Relaxed structures from a DFT study of a free-standing (101) film of 4 cation layers cut from polar orthorhombic (Pca21) ZrO2; polar axis c, 1×2 cell, with 1 × (O²⁻ added on the positive face and O²⁻ taken off on the negative face) per 74 Å² cell

They can include metastable forms, forms that only their symmetry keeps from distorting, and reference structures, such as a clean host or a free molecule. Many lattices were held, and may come from another functional. Learned potentials proposed many of the starting structures, and made any amorphous part.

A film (32 O and 16 Zr atoms), relaxed in r2SCAN+rVV10:
48
Lattice="5.0622 0 0 0 14.6506 0 0 0 21.4" pbc="T T F"
O 1.578 13.557 7.008
O 4.235 8.719 7.492
O 5.019 2.252 7.794
O 2.655 5.187 7.837
O 1.801 9.848 7.767
O 2.427 2.221 8.033
Zr 0.857 8 7.986
Zr 1.112 11.889 7.995
Zr 1.221 0.564 8.171
O 4.223 11.527 8.197
Zr 1.153 3.95 8.352
O 0.202 6.001 8.403
Zr 3.5 9.742 9.161
O 0.501 13.493 9.278
Zr 3.569 5.698 9.54
O 2.522 7.609 9.452
O 2.83 0.105 9.59
Zr 3.735 2.202 9.578
O 2.176 11.449 9.71
O 0.192 8.665 9.785
O 0.441 1.267 10.007
O 2.384 3.906 10.003
O 4.893 3.958 10.027
Zr 3.794 12.865 10.044
O 4.606 11.121 10.764
Zr 1.322 7.707 11.211
O 4.702 6.554 11.305
O 2.745 9.433 11.328
Zr 1.415 0.216 11.461
O 2.824 1.905 11.504
O 2.29 5.846 11.554
O 2.342 12.944 11.69
Zr 1.306 11.105 11.842
O 4.691 13.831 11.778
Zr 1.432 3.739 11.94
O 0.381 2.044 12.5
O 0.625 9.109 12.537
Zr 3.793 5.845 12.998
Zr 3.81 9.613 13.07
O 2.261 0.211 13.31
O 2.951 3.77 13.339
O 0.397 4.867 13.251
Zr 3.69 1.693 13.39
O 5.013 11.534 13.35
Zr 3.69 13.141 13.42
O 2.575 11.134 13.549
O 3.424 7.707 13.697
O 4.44 0.07 14.392

A film (32 O and 16 Zr atoms), relaxed in r2SCAN+rVV10:
48
Lattice="5.0622 0 0 0 14.6506 0 0 0 21.3" pbc="T T F"
O 1.631 5.907 6.976
O 1.912 13.29 7.046
O 4.417 8.389 7.525
O 1.988 9.648 7.662
O 2.193 2.252 7.889
Zr 1.119 7.735 7.887
Zr 1.253 11.587 7.951
Zr 1.473 0.285 8.136
Zr 1.2 4.375 8.08
O 4.368 11.295 8.144
O 4.328 4.007 8.281
Zr 3.675 9.51 9.136
O 0.533 6.155 9.244
O 0.511 13.413 9.168
O 0.253 1.34 9.533
O 2.774 7.467 9.492
O 2.813 0.124 9.565
Zr 3.601 2.416 9.551
O 2.252 11.255 9.665
O 2.212 4.136 9.829
O 0.445 8.759 9.771
Zr 3.801 5.63 10.005
Zr 3.826 12.716 9.98
O 4.645 11.105 10.748
O 4.614 3.939 10.873
Zr 1.335 7.618 11.133
Zr 1.304 0.226 11.316
O 2.638 2.033 11.355
O 2.855 9.254 11.394
O 4.681 6.593 11.639
O 2.298 12.876 11.56
O 4.642 13.827 11.643
O 2.325 5.767 11.74
Zr 1.364 10.976 11.824
Zr 1.319 3.76 11.962
O 0.298 1.881 12.36
O 0.652 9.034 12.524
O 2.226 0.17 13.077
Zr 3.854 9.447 13.147
Zr 3.623 1.646 13.292
Zr 3.776 5.703 13.273
O 0.011 11.538 13.282
Zr 3.676 13.063 13.3
O 2.902 3.614 13.48
O 0.406 4.77 13.476
O 2.637 11.057 13.496
O 3.502 7.613 13.943
O 4.314 14.646 14.324

A film (32 O and 16 Zr atoms), relaxed in r2SCAN+rVV10:
48
Lattice="5.0622 0 0 0 14.6506 0 0 0 21.2" pbc="T T F"
O 1.856 12.768 7.023
O 4.477 0.966 7.255
Zr 0.929 14.42 7.801
O 1.879 2.362 7.948
O 2.322 5.99 8.037
O 5.031 9.497 8.134
Zr 1.138 4.307 8.218
O 2.425 9.385 8.177
Zr 1.261 11.229 8.172
O 4.837 12.79 8.227
O 4.964 6.15 8.481
Zr 1.178 7.796 8.668
Zr 3.611 1.796 8.848
O 4.393 3.668 8.853
O 2.472 14.541 9.331
O 2.721 11.507 9.473
O 5.032 0.282 9.675
Zr 3.747 9.602 9.737
Zr 3.517 5.745 9.823
O 1.985 4.311 9.954
Zr 3.973 13.051 10.019
O 2.679 7.673 10.135
O 0.119 11.22 10.283
O 0.172 8.134 10.4
O 2.788 2.035 11.065
Zr 1.515 0.364 11.214
O 4.781 4.991 11.31
O 2.541 13.067 11.594
O 0.281 1.943 11.706
O 2.735 9.989 11.684
O 0.011 13.466 11.808
Zr 1.364 3.701 11.871
O 2.398 5.851 11.967
Zr 1.47 7.83 12.189
Zr 1.132 11.522 12.197
O 0.354 9.586 12.666
O 2.365 0.456 13.069
Zr 3.888 1.947 13.108
Zr 3.999 5.368 13.144
O 0.183 6.865 13.338
O 2.663 3.592 13.383
Zr 3.68 13.431 13.411
O 0.063 3.738 13.543
Zr 3.629 9.973 13.483
O 2.741 8.219 13.72
O 4.879 11.78 13.716
O 2.433 11.644 13.818
O 4.579 0.385 14.177
